Relaxed structures: Fm-3m ScN(100) on Fm-3m LaP(100)

9 cells of ScN(100) on 5 of LaP(100), with [01-1] along [01-3]; the film is strained by +0.1% and +0.1% in the plane and +0.2% along its normal. The learned potential PET-MAD placed the film on the substrate, for up to three pairs of terminations. DFT then relaxed up to 6 Å on each side of the interface, with the rest of the substrate held and the rest of the film rigid, and the same atoms of each slab alone.

The interface (40 La, 90 N, 40 P and 90 Sc atoms), relaxed in r2SCAN+rVV10:
260
Lattice="4.2778 8.5556 0 -8.5556 4.2778 0 0 0 57.6" pbc="T T F"
P -0.001 0.009 6.772
La -2.137 2.151 6.823
P -4.279 4.287 6.772
P -0.001 4.287 6.772
La -6.415 6.429 6.823
La -2.137 6.429 6.823
La 2.141 6.429 6.823
P -4.279 8.565 6.772
P -0.001 8.565 6.772
La -2.137 10.707 6.823
P -2.145 2.144 9.734
P -6.423 6.421 9.734
P -2.145 6.422 9.734
P 2.133 6.421 9.734
P -2.145 10.699 9.734
La 0.003 0.008 9.767
La -4.275 4.286 9.767
La 0.003 4.286 9.767
La -4.275 8.564 9.767
La 0.003 8.564 9.767
P 0 0 12.747
La -2.139 2.139 12.747
P -4.278 4.278 12.747
P 0 4.278 12.747
La -6.417 6.417 12.747
La -2.139 6.417 12.747
La 2.139 6.417 12.747
P -4.278 8.556 12.747
P 0 8.556 12.747
La -2.139 10.694 12.747
La 0 0 15.772
P -2.139 2.139 15.772
La -4.278 4.278 15.772
La 0 4.278 15.772
P -6.417 6.417 15.772
P -2.139 6.417 15.772
P 2.139 6.417 15.772
La -4.278 8.556 15.772
La 0 8.556 15.772
P -2.139 10.694 15.772
P 0 0 18.796
La -2.139 2.139 18.796
P -4.278 4.278 18.796
P 0 4.278 18.796
La -6.417 6.417 18.796
La -2.139 6.417 18.796
La 2.139 6.417 18.796
P -4.278 8.556 18.796
P 0 8.556 18.796
La -2.139 10.694 18.796
La 0 0 21.821
P -2.139 2.139 21.821
La -4.278 4.278 21.821
La 0 4.278 21.821
P -6.417 6.417 21.821
P -2.139 6.417 21.821
P 2.139 6.417 21.821
La -4.278 8.556 21.821
La 0 8.556 21.821
P -2.139 10.694 21.821
La -2.13 2.134 24.836
P -4.279 4.277 24.847
P 0.003 4.273 24.815
La -6.422 6.422 24.835
La -2.139 6.404 24.839
La 2.132 6.405 24.837
P -4.281 8.549 24.842
La -2.143 10.69 24.821
P -4.28 12.825 24.836
P -0.002 8.547 24.854
P -2.176 2.196 27.799
La -4.222 4.234 27.778
La -0.025 4.217 27.85
La -8.493 4.29 27.787
P -6.479 6.363 27.83
P -2.098 6.421 27.826
P 2.189 6.399 27.839
La -0.077 8.499 27.784
La -4.315 8.656 27.807
P -2.143 10.657 27.757
N -0.097 4.023 30.57
Sc -2.235 10.424 30.618
Sc -2.282 3.238 30.711
N -7.311 4.01 30.748
Sc -0.851 6.185 30.744
N -4.379 9.615 30.722
N -1.501 1.081 30.847
Sc 0.636 1.853 30.762
N -4.396 2.61 30.785
Sc 2.048 4.718 30.784
N -3.044 5.357 30.833
Sc 3.388 7.541 30.831
N -1.477 8.305 30.783
Sc -5.133 4.74 30.902
N -5.772 6.884 30.914
N 1.244 6.897 30.89
Sc -3.68 7.505 30.875
Sc 0.623 8.992 30.934
Sc -1.52 1.165 33.002
N 0.595 1.877 32.977
Sc -4.414 2.575 32.997
N -2.232 3.273 32.972
Sc -7.263 3.967 32.981
Sc -0.129 3.998 32.981
N -5.135 4.695 33.011
N 2.007 4.716 32.978
Sc -2.944 5.396 32.998
N -0.849 6.114 32.975
Sc 1.298 6.82 33.015
Sc -5.844 6.86 33.024
N 3.452 7.527 32.991
N -3.654 7.559 33.002
Sc -1.552 8.29 32.994
N 0.593 9.009 33.022
Sc -4.371 9.699 32.979
N -2.265 10.417 32.984
N -1.537 1.138 35.242
Sc 0.593 1.852 35.238
N -4.396 2.574 35.237
Sc -2.259 3.28 35.236
N -7.258 3.995 35.233
N -0.118 3.996 35.218
Sc -5.111 4.706 35.241
Sc 2.022 4.708 35.24
N -2.975 5.411 35.241
Sc -0.834 6.134 35.237
N 1.3 6.847 35.248
Sc -3.683 7.557 35.239
Sc 3.446 7.557 35.237
N -1.54 8.272 35.237
Sc 0.595 8.984 35.243
N -4.396 9.69 35.23
Sc -2.26 10.411 35.233
N -5.82 6.851 35.251
Sc -1.545 1.142 37.474
N 0.594 1.855 37.474
Sc -4.397 2.568 37.474
N -2.258 3.28 37.474
Sc -7.249 3.994 37.474
Sc -0.119 3.994 37.474
N -5.11 4.707 37.474
N 2.02 4.707 37.474
Sc -2.971 5.419 37.474
N -0.832 6.132 37.474
Sc -5.823 6.845 37.474
Sc 1.307 6.845 37.474
N -3.684 7.558 37.474
N 3.446 7.558 37.474
Sc -1.545 8.271 37.474
N 0.594 8.984 37.474
Sc -4.397 9.697 37.474
N -2.258 10.41 37.474
N -1.545 1.142 39.731
Sc 0.594 1.855 39.731
N -4.397 2.568 39.731
Sc -2.258 3.28 39.731
N -7.249 3.994 39.731
N -0.119 3.994 39.731
Sc -5.11 4.707 39.731
Sc 2.02 4.707 39.731
N -2.971 5.419 39.731
Sc -0.832 6.132 39.731
N -5.823 6.845 39.731
N 1.307 6.845 39.731
Sc -3.684 7.558 39.731
Sc 3.446 7.558 39.731
N -1.545 8.271 39.731
Sc 0.594 8.984 39.731
N -4.397 9.697 39.731
Sc -2.258 10.41 39.731
Sc -1.545 1.142 41.987
N 0.594 1.855 41.987
Sc -4.397 2.568 41.987
N -2.258 3.28 41.987
Sc -7.249 3.994 41.987
Sc -0.119 3.994 41.987
N -5.11 4.707 41.987
N 2.02 4.707 41.987
Sc -2.971 5.419 41.987
N -0.832 6.132 41.987
Sc -5.823 6.845 41.987
Sc 1.307 6.845 41.987
N -3.684 7.558 41.987
N 3.446 7.558 41.987
Sc -1.545 8.271 41.987
N 0.594 8.984 41.987
Sc -4.397 9.697 41.987
N -2.258 10.41 41.987
N -1.545 1.142 44.243
Sc 0.594 1.855 44.243
N -4.397 2.568 44.243
Sc -2.258 3.28 44.243
N -7.249 3.994 44.243
N -0.119 3.994 44.243
Sc -5.11 4.707 44.243
Sc 2.02 4.707 44.243
N -2.971 5.419 44.243
Sc -0.832 6.132 44.243
N -5.823 6.845 44.243
N 1.307 6.845 44.243
Sc -3.684 7.558 44.243
Sc 3.446 7.558 44.243
N -1.545 8.271 44.243
Sc 0.594 8.984 44.243
N -4.397 9.697 44.243
Sc -2.258 10.41 44.243
Sc -1.545 1.142 46.499
N 0.594 1.855 46.499
Sc -4.397 2.568 46.499
N -2.258 3.28 46.499
Sc -7.249 3.994 46.499
Sc -0.119 3.994 46.499
N -5.11 4.707 46.499
N 2.02 4.707 46.499
Sc -2.971 5.419 46.499
N -0.832 6.132 46.499
Sc -5.823 6.845 46.499
Sc 1.307 6.845 46.499
N -3.684 7.558 46.499
N 3.446 7.558 46.499
Sc -1.545 8.271 46.499
N 0.594 8.984 46.499
Sc -4.397 9.697 46.499
N -2.258 10.41 46.499
N -1.547 1.142 48.733
Sc 0.597 1.856 48.717
N -4.399 2.568 48.733
Sc -2.255 3.282 48.717
N -7.251 3.994 48.733
N -0.121 3.994 48.733
Sc -5.107 4.708 48.717
Sc 2.023 4.708 48.717
N -2.973 5.42 48.733
Sc -0.829 6.134 48.717
N -5.825 6.846 48.733
N 1.305 6.846 48.733
Sc -3.681 7.56 48.717
Sc 3.449 7.56 48.717
N -1.547 8.272 48.733
Sc 0.597 8.986 48.717
N -4.399 9.697 48.733
Sc -2.255 10.412 48.717
Sc -1.545 1.142 50.889
N 0.595 1.855 50.916
Sc -4.397 2.568 50.889
N -2.257 3.281 50.916
Sc -7.248 3.994 50.889
Sc -0.119 3.994 50.889
N -5.109 4.707 50.916
N 2.02 4.707 50.916
Sc -2.971 5.42 50.889
N -0.832 6.133 50.916
Sc -5.822 6.846 50.889
Sc 1.307 6.846 50.889
N -3.683 7.559 50.916
N 3.446 7.559 50.916
Sc -1.545 8.271 50.889
N 0.595 8.985 50.916
Sc -4.397 9.697 50.889
N -2.257 10.411 50.916

The strained slab of Fm-3m ScN(100) alone (90 N and 90 Sc atoms), relaxed in r2SCAN+rVV10:
180
Lattice="4.2778 8.5556 0 -8.5556 4.2778 0 0 0 33.6" pbc="T T F"
N -1.546 1.139 6.733
Sc 0.593 1.851 6.739
N -4.398 2.565 6.733
Sc -2.259 3.277 6.739
N -7.25 3.991 6.733
N -0.12 3.991 6.733
Sc -5.111 4.703 6.739
Sc 2.019 4.703 6.739
N -2.972 5.417 6.733
Sc -0.833 6.128 6.739
N -5.824 6.842 6.733
N 1.306 6.842 6.733
Sc -3.685 7.554 6.739
Sc 3.445 7.554 6.739
N -1.546 8.268 6.733
Sc 0.593 8.98 6.739
N -4.398 9.694 6.733
Sc -2.259 10.406 6.739
Sc -1.546 1.138 8.918
N 0.593 1.851 8.911
Sc -4.398 2.564 8.918
N -2.259 3.277 8.911
Sc -7.25 3.99 8.918
Sc -0.12 3.99 8.918
N -5.111 4.703 8.911
N 2.019 4.703 8.911
Sc -2.972 5.416 8.918
N -0.833 6.129 8.911
Sc -5.824 6.842 8.918
Sc 1.306 6.842 8.918
N -3.685 7.555 8.911
N 3.445 7.555 8.911
Sc -1.546 8.268 8.918
N 0.593 8.981 8.911
Sc -4.398 9.694 8.918
N -2.259 10.407 8.911
N -1.546 1.138 11.161
Sc 0.593 1.851 11.161
N -4.398 2.564 11.161
Sc -2.259 3.277 11.161
N -7.25 3.99 11.161
N -0.12 3.99 11.161
Sc -5.111 4.703 11.161
Sc 2.019 4.703 11.161
N -2.972 5.416 11.161
Sc -0.833 6.129 11.161
N -5.824 6.842 11.161
N 1.306 6.842 11.161
Sc -3.685 7.555 11.161
Sc 3.445 7.555 11.161
N -1.546 8.268 11.161
Sc 0.593 8.98 11.161
N -4.398 9.694 11.161
Sc -2.259 10.406 11.161
Sc -1.546 1.138 13.396
N 0.593 1.851 13.396
Sc -4.398 2.564 13.396
N -2.259 3.277 13.396
Sc -7.25 3.99 13.396
Sc -0.12 3.99 13.396
N -5.111 4.703 13.396
N 2.019 4.703 13.396
Sc -2.972 5.416 13.396
N -0.833 6.129 13.396
Sc -5.824 6.842 13.396
Sc 1.306 6.842 13.396
N -3.685 7.555 13.396
N 3.445 7.555 13.396
Sc -1.546 8.268 13.396
N 0.593 8.981 13.396
Sc -4.398 9.694 13.396
N -2.259 10.407 13.396
N -1.546 1.138 15.652
Sc 0.593 1.851 15.652
N -4.398 2.564 15.652
Sc -2.259 3.277 15.652
N -7.25 3.99 15.652
N -0.12 3.99 15.652
Sc -5.111 4.703 15.652
Sc 2.019 4.703 15.652
N -2.972 5.416 15.652
Sc -0.833 6.129 15.652
N -5.824 6.842 15.652
N 1.306 6.842 15.652
Sc -3.685 7.555 15.652
Sc 3.445 7.555 15.652
N -1.546 8.268 15.652
Sc 0.593 8.981 15.652
N -4.398 9.694 15.652
Sc -2.259 10.407 15.652
Sc -1.546 1.138 17.908
N 0.593 1.851 17.908
Sc -4.398 2.564 17.908
N -2.259 3.277 17.908
Sc -7.25 3.99 17.908
Sc -0.12 3.99 17.908
N -5.111 4.703 17.908
N 2.019 4.703 17.908
Sc -2.972 5.416 17.908
N -0.833 6.129 17.908
Sc -5.824 6.842 17.908
Sc 1.306 6.842 17.908
N -3.685 7.555 17.908
N 3.445 7.555 17.908
Sc -1.546 8.268 17.908
N 0.593 8.981 17.908
Sc -4.398 9.694 17.908
N -2.259 10.407 17.908
N -1.546 1.138 20.164
Sc 0.593 1.851 20.164
N -4.398 2.564 20.164
Sc -2.259 3.277 20.164
N -7.25 3.99 20.164
N -0.12 3.99 20.164
Sc -5.111 4.703 20.164
Sc 2.019 4.703 20.164
N -2.972 5.416 20.164
Sc -0.833 6.129 20.164
N -5.824 6.842 20.164
N 1.306 6.842 20.164
Sc -3.685 7.555 20.164
Sc 3.445 7.555 20.164
N -1.546 8.268 20.164
Sc 0.593 8.981 20.164
N -4.398 9.694 20.164
Sc -2.259 10.407 20.164
Sc -1.546 1.138 22.421
N 0.593 1.851 22.421
Sc -4.398 2.564 22.421
N -2.259 3.277 22.421
Sc -7.25 3.99 22.421
Sc -0.12 3.99 22.421
N -5.111 4.703 22.421
N 2.019 4.703 22.421
Sc -2.972 5.416 22.421
N -0.833 6.129 22.421
Sc -5.824 6.842 22.421
Sc 1.306 6.842 22.421
N -3.685 7.555 22.421
N 3.445 7.555 22.421
Sc -1.546 8.268 22.421
N 0.593 8.981 22.421
Sc -4.398 9.694 22.421
N -2.259 10.407 22.421
Sc 0.596 1.853 24.638
Sc -2.256 3.279 24.638
Sc -5.108 4.705 24.638
Sc 2.022 4.705 24.638
Sc -0.83 6.131 24.638
Sc -3.682 7.557 24.638
Sc 3.448 7.557 24.638
Sc 0.596 8.982 24.638
Sc -2.256 10.409 24.638
N -1.548 1.138 24.654
N -4.4 2.564 24.654
N -7.252 3.99 24.654
N -0.122 3.99 24.654
N -2.974 5.416 24.654
N -5.826 6.842 24.654
N 1.304 6.842 24.654
N -1.548 8.268 24.654
N -4.4 9.694 24.654
Sc -1.546 1.138 26.81
N 0.593 1.852 26.838
Sc -4.397 2.564 26.81
N -2.258 3.278 26.838
Sc -7.249 3.99 26.81
Sc -0.12 3.99 26.81
N -5.11 4.704 26.838
N 2.019 4.704 26.838
Sc -2.972 5.416 26.81
N -0.833 6.13 26.838
Sc -5.824 6.842 26.81
Sc 1.306 6.842 26.81
N -3.684 7.556 26.838
N 3.445 7.556 26.838
Sc -1.546 8.268 26.81
N 0.593 8.982 26.838
Sc -4.398 9.694 26.81
N -2.258 10.408 26.838
